Relaxed structures from a DFT study of these cases:
- a single Rh adatom on TiN(111), with a full layer of NH in the places of the next N
- a 2-atom Rh cluster on TiN(111), with a full layer of NH in the places of the next N
- a 3-atom Rh cluster on TiN(111), with a full layer of NH in the places of the next N
- a 4-atom Rh cluster on TiN(111), with a full layer of NH in the places of the next N
- a 5-atom Rh cluster on TiN(111), with a full layer of NH in the places of the next N
- a 6-atom Rh cluster on TiN(111), with a full layer of NH in the places of the next N

They can include metastable forms and reference structures, such as a clean host or a free molecule. Learned potentials proposed many of the starting structures, and made any amorphous part.

A slab (H12N48O12Rh6Ti48, net moment 6.5 μB), relaxed in r2SCAN+rVV10 with the first 48 atoms held:
126
Lattice="10.3475 0 0 -5.1737 8.9612 0 0 0 28.9" pbc="T T F"
O 1.725 0 2
O 6.898 0 2
O -0.862 1.494 2
O 4.311 1.494 2
O 1.725 2.987 2
O 6.898 2.987 2
O -0.862 4.481 2
O 4.311 4.481 2
O -3.449 5.974 2
O 1.725 5.974 2
O -0.862 7.468 2
O 4.311 7.468 2
Ti 3.449 0 2.95
Ti 8.623 0 2.95
Ti 0.862 1.494 2.95
Ti 6.036 1.494 2.95
Ti -1.725 2.987 2.95
Ti 3.449 2.987 2.95
Ti 0.862 4.481 2.95
Ti 6.036 4.481 2.95
Ti -1.725 5.974 2.95
Ti 3.449 5.974 2.95
Ti -4.312 7.468 2.95
Ti 0.862 7.468 2.95
N 0 0 4.17
N 5.174 0 4.17
N 2.587 1.494 4.17
N 7.761 1.494 4.17
N 0 2.987 4.17
N 5.174 2.987 4.17
N -2.587 4.481 4.17
N 2.587 4.481 4.17
N 0 5.974 4.17
N 5.174 5.974 4.17
N -2.587 7.468 4.17
N 2.587 7.468 4.17
Ti 1.725 0 5.389
Ti 6.898 0 5.389
Ti -0.862 1.494 5.389
Ti 4.311 1.494 5.389
Ti 1.725 2.987 5.389
Ti 6.898 2.987 5.389
Ti -0.862 4.481 5.389
Ti 4.311 4.481 5.389
Ti -3.449 5.974 5.389
Ti 1.725 5.974 5.389
Ti -0.862 7.468 5.389
Ti 4.311 7.468 5.389
N 3.451 0.002 6.602
N 0.861 1.494 6.605
N 6.037 1.496 6.606
N -1.724 2.985 6.607
N 3.451 2.99 6.606
N 0.862 4.478 6.607
N 6.036 4.481 6.605
N -1.724 5.974 6.601
N 3.447 5.974 6.607
N -4.312 7.468 6.601
N 0.863 7.467 6.605
N 3.447 8.96 6.607
Ti 5.179 0.005 7.809
Ti 2.588 1.5 7.809
Ti 7.761 1.49 7.821
Ti 0 2.981 7.827
Ti 5.175 2.989 7.817
Ti -2.581 4.481 7.809
Ti 2.584 4.479 7.821
Ti 0 5.97 7.811
Ti 5.171 5.979 7.809
Ti -2.587 7.468 7.8
Ti 2.582 7.465 7.827
Ti 5.17 8.96 7.811
N 6.901 0.002 9.049
N 4.313 1.497 9.037
N 1.725 2.991 9.049
N 6.896 2.984 9.042
N -0.86 4.482 9.044
N 4.31 4.477 9.042
N -3.448 5.976 9.025
N -0.863 7.465 9.027
N 4.311 7.47 9.044
N -3.452 8.959 9.027
N -0.862 1.498 9.051
N 1.728 5.976 9.051
Ti 8.638 0.009 10.295
Ti 0.87 1.502 10.296
Ti 6.024 1.475 10.304
Ti -1.734 3.009 10.305
Ti 3.439 2.968 10.304
Ti 0.863 4.499 10.295
Ti 6.036 4.48 10.285
Ti -1.733 5.974 10.277
Ti 3.473 5.977 10.305
Ti -4.307 7.46 10.277
Ti 0.866 7.478 10.296
Ti -1.728 8.955 10.264
N 0.012 0.001 11.345
N 2.584 1.483 11.323
N 7.761 1.497 11.35
N -0.001 2.995 11.349
N 5.171 2.983 11.347
N -2.592 4.49 11.32
N 2.59 4.483 11.35
N -0.005 5.985 11.345
N 5.185 5.974 11.32
N -2.586 7.47 11.322
N 2.594 7.47 11.349
N -0.008 8.953 11.323
H 2.629 1.29 12.38
H 7.741 1.505 12.366
H 0.003 2.989 12.366
H 5.186 3.008 12.366
H 2.607 4.47 12.366
H -2.651 4.646 12.386
H -0.13 6.046 12.359
H 5.349 6.002 12.386
H -2.582 7.476 12.354
H 2.587 7.471 12.366
H -5.047 8.884 12.359
H -0.196 8.895 12.38
Rh 2.698 1.031 14.374
Rh 7.548 4.759 14.372
Rh 5.521 5.932 14.372
Rh -0.452 8.822 14.373
Rh -1.653 6.804 14.771
Rh -3.626 7.946 14.771

A slab (H12N48O12Rh6Ti48, net moment 5.4 μB), relaxed in r2SCAN+rVV10 with the first 48 atoms held:
126
Lattice="10.3475 0 0 -5.1737 8.9612 0 0 0 28.9" pbc="T T F"
O 1.725 0 2
O 6.898 0 2
O -0.862 1.494 2
O 4.311 1.494 2
O 1.725 2.987 2
O 6.898 2.987 2
O -0.862 4.481 2
O 4.311 4.481 2
O -3.449 5.974 2
O 1.725 5.974 2
O -0.862 7.468 2
O 4.311 7.468 2
Ti 3.449 0 2.95
Ti 8.623 0 2.95
Ti 0.862 1.494 2.95
Ti 6.036 1.494 2.95
Ti -1.725 2.987 2.95
Ti 3.449 2.987 2.95
Ti 0.862 4.481 2.95
Ti 6.036 4.481 2.95
Ti -1.725 5.974 2.95
Ti 3.449 5.974 2.95
Ti -4.312 7.468 2.95
Ti 0.862 7.468 2.95
N 0 0 4.17
N 5.174 0 4.17
N 2.587 1.494 4.17
N 7.761 1.494 4.17
N 0 2.987 4.17
N 5.174 2.987 4.17
N -2.587 4.481 4.17
N 2.587 4.481 4.17
N 0 5.974 4.17
N 5.174 5.974 4.17
N -2.587 7.468 4.17
N 2.587 7.468 4.17
Ti 1.725 0 5.389
Ti 6.898 0 5.389
Ti -0.862 1.494 5.389
Ti 4.311 1.494 5.389
Ti 1.725 2.987 5.389
Ti 6.898 2.987 5.389
Ti -0.862 4.481 5.389
Ti 4.311 4.481 5.389
Ti -3.449 5.974 5.389
Ti 1.725 5.974 5.389
Ti -0.862 7.468 5.389
Ti 4.311 7.468 5.389
N 0.86 1.494 6.603
N 6.033 1.492 6.601
N -1.724 2.988 6.601
N 3.445 2.989 6.609
N 0.866 4.483 6.615
N 6.036 4.484 6.604
N -1.719 5.975 6.606
N 3.45 5.975 6.616
N 0.866 7.465 6.616
N 6.036 7.465 6.606
N -1.726 8.959 6.604
N 3.447 8.959 6.61
Ti 5.166 0.015 7.82
Ti 2.576 1.486 7.813
Ti 7.747 1.505 7.812
Ti -0.007 2.974 7.82
Ti 5.177 2.989 7.807
Ti -2.582 4.481 7.813
Ti 0.003 5.973 7.84
Ti 5.187 5.975 7.832
Ti -2.584 7.467 7.822
Ti -5.166 8.956 7.818
Ti 2.587 4.492 7.851
Ti 2.588 7.453 7.854
N 1.724 0 9.046
N 6.883 0 9.036
N 4.308 1.497 9.041
N 9.484 1.493 9.037
N 1.712 2.989 9.04
N 6.895 2.986 9.038
N -0.853 4.476 9.045
N 4.308 4.499 9.05
N -3.44 5.976 9.045
N -0.855 7.473 9.047
N 1.747 5.973 9.108
N 4.315 7.447 9.06
Ti 8.645 0.044 10.206
Ti 3.477 2.947 10.214
Ti 6.033 4.44 10.221
Ti -1.768 5.969 10.239
Ti 0.871 1.507 10.295
Ti 6.043 1.481 10.296
Ti -1.724 3.002 10.271
Ti 0.852 4.468 10.307
Ti -4.322 7.495 10.271
Ti 0.844 7.482 10.297
Ti -1.732 8.942 10.281
Ti 3.483 5.972 10.387
N -0.013 0.022 11.338
N 2.59 1.493 11.341
N 7.763 1.497 11.338
N 5.168 2.979 11.336
N 5.169 0.001 11.364
N -0.007 2.986 11.364
N 2.594 4.404 11.385
N 7.749 4.485 11.352
N -0.041 5.966 11.418
N -2.589 7.46 11.354
N 2.577 7.566 11.378
N 5.223 5.988 11.498
H 5.972 5.646 12.117
H 2.846 3.891 12.238
H 2.751 8.13 12.219
H -0.634 5.966 12.25
H 2.621 1.494 12.357
H 7.799 1.514 12.354
H 0.03 3.027 12.384
H 5.15 3.038 12.352
H 7.787 4.398 12.365
H -2.616 7.487 12.369
H 0.029 8.921 12.383
H 5.122 8.955 12.355
Rh 1.799 5.98 12.559
Rh 4.111 6.224 13.282
Rh 1.193 4.681 14.568
Rh 0.999 7.136 14.593
Rh 3.458 4.858 15.187
Rh 3.239 7.321 15.247

A slab (H12N48O12Rh6Ti48, net moment 6.3 μB), relaxed in r2SCAN+rVV10 with the first 48 atoms held:
126
Lattice="10.3475 0 0 -5.1737 8.9612 0 0 0 28.9" pbc="T T F"
O 1.725 0 2
O 6.898 0 2
O -0.862 1.494 2
O 4.311 1.494 2
O 1.725 2.987 2
O 6.898 2.987 2
O -0.862 4.481 2
O 4.311 4.481 2
O -3.449 5.974 2
O 1.725 5.974 2
O -0.862 7.468 2
O 4.311 7.468 2
Ti 3.449 0 2.95
Ti 8.623 0 2.95
Ti 0.862 1.494 2.95
Ti 6.036 1.494 2.95
Ti -1.725 2.987 2.95
Ti 3.449 2.987 2.95
Ti 0.862 4.481 2.95
Ti 6.036 4.481 2.95
Ti -1.725 5.974 2.95
Ti 3.449 5.974 2.95
Ti -4.312 7.468 2.95
Ti 0.862 7.468 2.95
N 0 0 4.17
N 5.174 0 4.17
N 2.587 1.494 4.17
N 7.761 1.494 4.17
N 0 2.987 4.17
N 5.174 2.987 4.17
N -2.587 4.481 4.17
N 2.587 4.481 4.17
N 0 5.974 4.17
N 5.174 5.974 4.17
N -2.587 7.468 4.17
N 2.587 7.468 4.17
Ti 1.725 0 5.389
Ti 6.898 0 5.389
Ti -0.862 1.494 5.389
Ti 4.311 1.494 5.389
Ti 1.725 2.987 5.389
Ti 6.898 2.987 5.389
Ti -0.862 4.481 5.389
Ti 4.311 4.481 5.389
Ti -3.449 5.974 5.389
Ti 1.725 5.974 5.389
Ti -0.862 7.468 5.389
Ti 4.311 7.468 5.389
N 3.452 0.003 6.608
N 8.616 0.004 6.605
N 0.863 1.496 6.6
N 6.035 1.496 6.618
N 3.453 2.985 6.617
N 8.618 2.986 6.608
N 0.866 4.479 6.601
N 6.036 4.476 6.617
N -1.727 5.975 6.6
N 3.451 5.971 6.6
N 0.862 7.475 6.606
N 6.035 7.464 6.601
Ti 0 0 7.779
Ti 2.578 1.48 7.827
Ti 7.767 1.501 7.844
Ti 0.011 2.99 7.809
Ti -2.571 4.481 7.827
Ti 2.581 4.503 7.821
Ti -0.001 5.973 7.779
Ti 5.156 5.99 7.821
Ti -2.595 7.458 7.81
Ti 2.589 7.463 7.803
Ti -0.01 8.96 7.844
Ti 5.178 2.98 7.865
N 6.886 0.022 9.049
N -0.859 1.506 9.041
N 1.732 2.991 9.027
N -0.857 4.471 9.037
N 1.736 5.984 9.043
N 6.891 5.969 9.027
N -0.876 7.471 9.041
N 4.297 7.463 9.043
N -3.443 8.952 9.037
N 4.316 1.473 9.087
N 6.913 2.973 9.087
N 4.305 4.49 9.052
Ti 0.806 1.488 10.23
Ti 3.394 2.958 10.239
Ti 0.831 4.484 10.229
Ti 6.089 4.514 10.239
Ti -1.691 6.02 10.23
Ti 0.895 7.439 10.219
Ti -4.299 7.497 10.229
Ti 3.458 8.918 10.218
Ti 3.452 0.023 10.364
Ti 6.04 1.488 10.388
Ti 8.602 2.997 10.363
Ti 3.476 5.929 10.378
N 5.143 3.04 11.332
N 0.007 5.98 11.328
N 5.165 8.958 11.328
N 7.808 1.436 11.441
N 2.487 1.492 11.411
N 0.012 2.994 11.354
N 2.564 4.464 11.403
N -2.536 4.565 11.41
N 5.2 5.986 11.403
N -2.599 7.461 11.354
N 2.586 7.469 11.352
N 0.027 8.892 11.441
H 4.745 3.732 12.099
H 1.903 1.536 12.249
H -2.284 5.094 12.249
H 8.095 0.932 12.281
H 2.149 4.197 12.317
H 0.059 5.946 12.343
H 5.635 6.207 12.319
H 0.319 8.391 12.282
H 5.169 8.896 12.343
H -0.023 3.004 12.371
H -2.591 7.495 12.371
H 2.589 7.465 12.371
Rh 4.271 1.498 12.556
Rh 6.914 3.023 12.557
Rh 3.985 5.044 13.063
Rh 5.876 1.767 14.475
Rh 3.674 3.033 14.455
Rh 5.882 4.309 14.454

A slab (H12N48O12Rh6Ti48, net moment 3.2 μB), relaxed in r2SCAN+rVV10 with the first 48 atoms held:
126
Lattice="10.3475 0 0 -5.1737 8.9612 0 0 0 28.9" pbc="T T F"
O 1.725 0 2
O 6.898 0 2
O -0.862 1.494 2
O 4.311 1.494 2
O 1.725 2.987 2
O 6.898 2.987 2
O -0.862 4.481 2
O 4.311 4.481 2
O -3.449 5.974 2
O 1.725 5.974 2
O -0.862 7.468 2
O 4.311 7.468 2
Ti 3.449 0 2.95
Ti 8.623 0 2.95
Ti 0.862 1.494 2.95
Ti 6.036 1.494 2.95
Ti -1.725 2.987 2.95
Ti 3.449 2.987 2.95
Ti 0.862 4.481 2.95
Ti 6.036 4.481 2.95
Ti -1.725 5.974 2.95
Ti 3.449 5.974 2.95
Ti -4.312 7.468 2.95
Ti 0.862 7.468 2.95
N 0 0 4.17
N 5.174 0 4.17
N 2.587 1.494 4.17
N 7.761 1.494 4.17
N 0 2.987 4.17
N 5.174 2.987 4.17
N -2.587 4.481 4.17
N 2.587 4.481 4.17
N 0 5.974 4.17
N 5.174 5.974 4.17
N -2.587 7.468 4.17
N 2.587 7.468 4.17
Ti 1.725 0 5.389
Ti 6.898 0 5.389
Ti -0.862 1.494 5.389
Ti 4.311 1.494 5.389
Ti 1.725 2.987 5.389
Ti 6.898 2.987 5.389
Ti -0.862 4.481 5.389
Ti 4.311 4.481 5.389
Ti -3.449 5.974 5.389
Ti 1.725 5.974 5.389
Ti -0.862 7.468 5.389
Ti 4.311 7.468 5.389
N 0.861 1.492 6.606
N 6.039 1.496 6.604
N -1.726 2.989 6.609
N 3.453 2.989 6.602
N 0.859 4.479 6.604
N 6.038 4.484 6.617
N -1.731 5.976 6.616
N 3.45 5.972 6.612
N -4.31 7.47 6.617
N 0.861 7.465 6.603
N -1.724 8.96 6.609
N 3.453 8.959 6.606
Ti -0.007 0.012 7.84
Ti 2.584 1.5 7.808
Ti 7.761 1.489 7.818
Ti -0.002 2.987 7.826
Ti 5.166 2.975 7.825
Ti -2.582 4.481 7.837
Ti 2.574 4.461 7.816
Ti 0.002 5.971 7.818
Ti 5.181 5.983 7.845
Ti 2.581 7.477 7.816
Ti 0.012 8.958 7.817
Ti -2.585 7.466 7.852
N 6.901 0 9.04
N 4.31 1.487 9.038
N 1.725 2.981 9.04
N 6.893 2.991 9.044
N 4.311 4.474 9.03
N 1.736 5.97 9.035
N -0.861 7.45 9.048
N 4.317 7.477 9.05
N -0.867 1.501 9.05
N -0.866 4.495 9.056
N -3.449 5.995 9.097
N -3.462 8.95 9.053
Ti 3.47 0.038 10.217
Ti 0.907 1.514 10.237
Ti 8.643 2.95 10.241
Ti 3.422 5.963 10.236
Ti 6.056 1.487 10.274
Ti 3.461 2.992 10.276
Ti 0.847 4.474 10.26
Ti 6.025 4.461 10.306
Ti 0.833 7.464 10.251
Ti 3.435 8.948 10.255
Ti -1.706 5.971 10.354
Ti 6.015 7.499 10.38
N 5.183 0 11.341
N 2.604 1.498 11.346
N 5.101 5.927 11.282
N 7.769 1.488 11.356
N 0.007 2.974 11.358
N 5.173 2.971 11.36
N 2.581 4.475 11.397
N 0.012 5.969 11.367
N -2.509 7.513 11.431
N 2.563 7.464 11.392
N 10.314 0.025 11.517
N -2.555 4.446 11.46
H -0.139 0.877 12.082
H 8.058 3.929 12.296
H 2.217 7.783 12.298
H -2.228 8 12.283
H 5.157 0.032 12.356
H 2.598 1.497 12.363
H 7.752 1.466 12.373
H 5.155 2.913 12.388
H 0.034 3.067 12.371
H 2.384 4.243 12.376
H 0.114 5.976 12.379
Rh 6.704 6.023 12.427
Rh 3.719 6.098 12.791
Rh 5.308 7.892 13.33
Rh 5.327 4.659 14.02
H 2.804 6.305 14.225
Rh -3.647 6.54 14.962
Rh 4.237 6.601 15.317

A slab (H12N48O12Rh6Ti48, net moment 5.8 μB), relaxed in RPBE with the first 48 atoms held:
126
Lattice="10.3475 0 0 -5.1737 8.9612 0 0 0 28.9" pbc="T T F"
O 1.725 0 2
O 6.898 0 2
O -0.862 1.494 2
O 4.311 1.494 2
O 1.725 2.987 2
O 6.898 2.987 2
O -0.862 4.481 2
O 4.311 4.481 2
O -3.449 5.974 2
O 1.725 5.974 2
O -0.862 7.468 2
O 4.311 7.468 2
Ti 3.449 0 2.95
Ti 8.623 0 2.95
Ti 0.862 1.494 2.95
Ti 6.036 1.494 2.95
Ti -1.725 2.987 2.95
Ti 3.449 2.987 2.95
Ti 0.862 4.481 2.95
Ti 6.036 4.481 2.95
Ti -1.725 5.974 2.95
Ti 3.449 5.974 2.95
Ti -4.312 7.468 2.95
Ti 0.862 7.468 2.95
N 0 0 4.17
N 5.174 0 4.17
N 2.587 1.494 4.17
N 7.761 1.494 4.17
N 0 2.987 4.17
N 5.174 2.987 4.17
N -2.587 4.481 4.17
N 2.587 4.481 4.17
N 0 5.974 4.17
N 5.174 5.974 4.17
N -2.587 7.468 4.17
N 2.587 7.468 4.17
Ti 1.725 0 5.389
Ti 6.898 0 5.389
Ti -0.862 1.494 5.389
Ti 4.311 1.494 5.389
Ti 1.725 2.987 5.389
Ti 6.898 2.987 5.389
Ti -0.862 4.481 5.389
Ti 4.311 4.481 5.389
Ti -3.449 5.974 5.389
Ti 1.725 5.974 5.389
Ti -0.862 7.468 5.389
Ti 4.311 7.468 5.389
N 3.45 0 6.639
N 8.623 0 6.636
N 0.863 1.494 6.636
N 6.035 1.494 6.641
N -1.725 2.988 6.639
N 3.449 2.989 6.641
N 0.863 4.481 6.641
N 6.037 4.48 6.641
N -1.724 5.973 6.641
N 3.449 5.974 6.639
N -4.311 7.467 6.636
N 0.861 7.468 6.641
Ti 0 0 7.865
Ti 5.169 0.004 7.884
Ti 2.585 1.495 7.873
Ti 7.76 1.489 7.873
Ti 0.004 2.986 7.873
Ti 5.174 2.988 7.881
Ti -2.586 4.479 7.881
Ti 2.586 4.486 7.884
Ti -0.001 5.975 7.881
Ti 5.174 5.971 7.873
Ti -2.584 7.466 7.873
Ti 2.587 7.47 7.873
N 1.724 0.001 9.11
N 6.899 0 9.119
N -0.862 1.493 9.11
N 4.314 1.492 9.124
N 1.724 2.987 9.12
N 6.898 2.989 9.122
N -0.864 4.482 9.122
N 4.312 4.48 9.124
N -3.449 5.973 9.119
N 1.725 5.971 9.124
N -0.863 7.467 9.124
N 4.31 7.469 9.11
Ti 8.628 0.006 10.368
Ti 0.855 1.492 10.368
Ti 6.055 1.494 10.394
Ti -1.727 2.991 10.38
Ti 3.448 2.973 10.379
Ti 0.852 4.464 10.394
Ti 6.025 4.497 10.393
Ti -1.734 5.992 10.394
Ti 3.451 5.968 10.386
Ti -4.316 7.475 10.363
Ti 0.875 7.462 10.379
Ti -1.72 8.957 10.386
N 0 0 11.454
N 2.586 1.487 11.464
N 7.767 1.492 11.465
N -0.002 2.981 11.465
N 5.175 2.986 11.468
N -2.59 4.486 11.467
N 2.585 4.474 11.467
N 0 5.973 11.468
N 5.17 5.979 11.465
N -2.59 7.474 11.465
N 2.592 7.465 11.465
N 0.007 8.959 11.467
H 2.498 1.454 12.484
H 7.881 1.468 12.508
H -0.04 2.869 12.508
H 5.181 2.994 12.489
H 2.59 4.473 12.488
H 7.762 4.476 12.489
H -0.01 5.971 12.489
H 5.198 6.111 12.504
H -2.719 7.515 12.504
H 2.665 7.524 12.484
H -5.173 8.958 12.481
H 0.005 8.954 12.488
Rh 8.103 1.471 14.87
Rh -0.193 2.656 14.858
Rh 5.241 6.448 14.878
Rh -3.058 7.632 14.867
Rh 0.95 0.659 15.497
Rh 4.103 8.452 15.506

A slab (H12N48O12Rh6Ti48, net moment 2.1 μB), relaxed in PBEsol with the first 48 atoms held:
126
Lattice="10.3475 0 0 -5.1737 8.9612 0 0 0 28.9" pbc="T T F"
O 1.725 0 2
O 6.898 0 2
O -0.862 1.494 2
O 4.311 1.494 2
O 1.725 2.987 2
O 6.898 2.987 2
O -0.862 4.481 2
O 4.311 4.481 2
O -3.449 5.974 2
O 1.725 5.974 2
O -0.862 7.468 2
O 4.311 7.468 2
Ti 3.449 0 2.95
Ti 8.623 0 2.95
Ti 0.862 1.494 2.95
Ti 6.036 1.494 2.95
Ti -1.725 2.987 2.95
Ti 3.449 2.987 2.95
Ti 0.862 4.481 2.95
Ti 6.036 4.481 2.95
Ti -1.725 5.974 2.95
Ti 3.449 5.974 2.95
Ti -4.312 7.468 2.95
Ti 0.862 7.468 2.95
N 0 0 4.17
N 5.174 0 4.17
N 2.587 1.494 4.17
N 7.761 1.494 4.17
N 0 2.987 4.17
N 5.174 2.987 4.17
N -2.587 4.481 4.17
N 2.587 4.481 4.17
N 0 5.974 4.17
N 5.174 5.974 4.17
N -2.587 7.468 4.17
N 2.587 7.468 4.17
Ti 1.725 0 5.389
Ti 6.898 0 5.389
Ti -0.862 1.494 5.389
Ti 4.311 1.494 5.389
Ti 1.725 2.987 5.389
Ti 6.898 2.987 5.389
Ti -0.862 4.481 5.389
Ti 4.311 4.481 5.389
Ti -3.449 5.974 5.389
Ti 1.725 5.974 5.389
Ti -0.862 7.468 5.389
Ti 4.311 7.468 5.389
N 3.451 0.001 6.592
N 8.621 0 6.588
N 0.863 1.495 6.588
N 6.033 1.494 6.593
N -1.725 2.988 6.59
N 3.449 2.99 6.594
N 0.864 4.483 6.593
N 6.037 4.478 6.593
N -1.723 5.972 6.593
N 3.448 5.973 6.592
N -4.31 7.465 6.588
N 0.86 7.469 6.594
Ti 5.169 0.004 7.807
Ti 2.587 1.498 7.788
Ti 7.758 1.491 7.785
Ti 0.004 2.988 7.785
Ti 5.171 2.989 7.799
Ti -2.586 4.479 7.797
Ti 2.587 4.487 7.807
Ti 0 5.978 7.799
Ti 5.176 5.968 7.786
Ti -2.583 7.462 7.786
Ti 2.583 7.47 7.788
Ti -5.173 8.96 7.775
N 1.724 0.001 8.99
N -0.863 1.495 8.989
N 4.314 1.49 9.02
N 1.726 2.987 9.01
N 6.897 2.992 9.011
N -0.866 4.484 9.011
N 4.31 4.477 9.018
N -3.448 5.973 9.005
N 1.727 5.97 9.02
N -0.858 7.467 9.018
N 4.31 7.469 8.991
N 1.724 8.96 9.01
Ti 8.626 0.015 10.223
Ti 0.848 1.499 10.224
Ti -1.728 2.991 10.249
Ti -4.316 7.476 10.227
Ti 6.066 1.494 10.264
Ti 3.446 2.963 10.258
Ti 0.847 4.455 10.263
Ti 6.022 4.506 10.258
Ti -1.74 5.999 10.258
Ti 3.46 5.967 10.257
Ti 0.884 7.458 10.257
Ti -1.723 8.948 10.257
N 0 0.002 11.255
N 2.579 1.482 11.299
N 7.772 1.495 11.288
N -0.007 2.978 11.287
N 5.176 2.986 11.304
N -2.592 4.489 11.302
N 2.584 4.471 11.303
N 0 5.972 11.304
N 5.17 5.985 11.289
N -2.595 7.477 11.29
N 2.6 7.468 11.3
N 0.009 8.958 11.303
H 0.002 0.006 12.315
H 2.369 1.371 12.314
H 5.197 3.001 12.329
H -2.581 4.471 12.33
H 2.588 4.475 12.328
H -0.023 5.962 12.329
H 2.795 7.593 12.315
H 0.004 8.957 12.328
H 7.954 1.46 12.374
H -0.065 2.805 12.372
H 5.239 6.166 12.374
H -2.781 7.512 12.374
Rh 8.171 1.43 14.341
Rh 5.318 6.381 14.338
Rh 0.993 0.588 14.351
Rh -0.143 2.607 14.352
Rh -2.997 7.556 14.354
Rh 4.182 8.402 14.364

A slab (H12N48O12Rh6Ti48, net moment 4.5 μB), relaxed in RPBE with the first 48 atoms held:
126
Lattice="10.3475 0 0 -5.1737 8.9612 0 0 0 28.9" pbc="T T F"
O 1.725 0 2
O 6.898 0 2
O -0.862 1.494 2
O 4.311 1.494 2
O 1.725 2.987 2
O 6.898 2.987 2
O -0.862 4.481 2
O 4.311 4.481 2
O -3.449 5.974 2
O 1.725 5.974 2
O -0.862 7.468 2
O 4.311 7.468 2
Ti 3.449 0 2.95
Ti 8.623 0 2.95
Ti 0.862 1.494 2.95
Ti 6.036 1.494 2.95
Ti -1.725 2.987 2.95
Ti 3.449 2.987 2.95
Ti 0.862 4.481 2.95
Ti 6.036 4.481 2.95
Ti -1.725 5.974 2.95
Ti 3.449 5.974 2.95
Ti -4.312 7.468 2.95
Ti 0.862 7.468 2.95
N 0 0 4.17
N 5.174 0 4.17
N 2.587 1.494 4.17
N 7.761 1.494 4.17
N 0 2.987 4.17
N 5.174 2.987 4.17
N -2.587 4.481 4.17
N 2.587 4.481 4.17
N 0 5.974 4.17
N 5.174 5.974 4.17
N -2.587 7.468 4.17
N 2.587 7.468 4.17
Ti 1.725 0 5.389
Ti 6.898 0 5.389
Ti -0.862 1.494 5.389
Ti 4.311 1.494 5.389
Ti 1.725 2.987 5.389
Ti 6.898 2.987 5.389
Ti -0.862 4.481 5.389
Ti 4.311 4.481 5.389
Ti -3.449 5.974 5.389
Ti 1.725 5.974 5.389
Ti -0.862 7.468 5.389
Ti 4.311 7.468 5.389
N 0.859 1.494 6.635
N 6.032 1.493 6.633
N -1.724 2.988 6.634
N 3.444 2.99 6.641
N 0.867 4.484 6.649
N 6.037 4.485 6.638
N -1.717 5.975 6.639
N 3.452 5.975 6.649
N 0.866 7.465 6.649
N 6.037 7.465 6.64
N -1.726 8.959 6.637
N 3.446 8.959 6.643
Ti 5.167 0.013 7.878
Ti 2.575 1.489 7.868
Ti 7.747 1.503 7.868
Ti -0.007 2.976 7.879
Ti 5.175 2.99 7.862
Ti -2.579 4.485 7.873
Ti 2.588 4.494 7.914
Ti 0.005 5.974 7.902
Ti 5.189 5.975 7.894
Ti -2.582 7.463 7.883
Ti 2.589 7.452 7.915
Ti -5.169 8.956 7.872
N 4.307 1.498 9.112
N 9.482 1.491 9.11
N 1.714 2.991 9.115
N 6.893 2.989 9.109
N -0.853 4.479 9.121
N 4.308 4.498 9.128
N -3.442 5.976 9.124
N 4.313 7.447 9.138
N -0.855 7.469 9.123
N -3.452 8.959 9.117
N 1.713 8.959 9.111
N 1.751 5.973 9.189
Ti 8.646 0.043 10.301
Ti 3.479 2.946 10.306
Ti 6.033 4.436 10.313
Ti -1.767 5.97 10.337
Ti 0.872 1.507 10.381
Ti 6.044 1.48 10.382
Ti -1.722 3.003 10.357
Ti 0.85 4.469 10.399
Ti -4.323 7.497 10.364
Ti 0.844 7.482 10.391
Ti -1.73 8.94 10.366
Ti 3.487 5.97 10.498
N -0.011 0.029 11.455
N 5.167 0.005 11.478
N 2.59 1.492 11.457
N 7.763 1.498 11.456
N -0.009 2.984 11.479
N 5.17 2.973 11.453
N 2.58 4.415 11.523
N 7.749 4.485 11.477
N -2.587 7.463 11.474
N 2.567 7.544 11.513
N -0.003 5.971 11.562
N 5.208 6.002 11.674
H 6.05 5.658 12.169
H 2.77 8.123 12.338
H 2.826 3.861 12.353
H -0.593 5.979 12.398
H 2.621 1.469 12.478
H 7.796 1.529 12.476
H 0.016 3.005 12.502
H 5.161 3.027 12.474
H 7.793 4.38 12.493
H -2.614 7.502 12.494
H 0.014 8.94 12.501
H 5.136 8.948 12.476
Rh 1.856 5.977 12.836
Rh 4.188 6.133 13.536
Rh 1.26 4.706 14.927
Rh 1.129 7.161 14.944
Rh 3.558 4.82 15.541
Rh 3.415 7.292 15.573
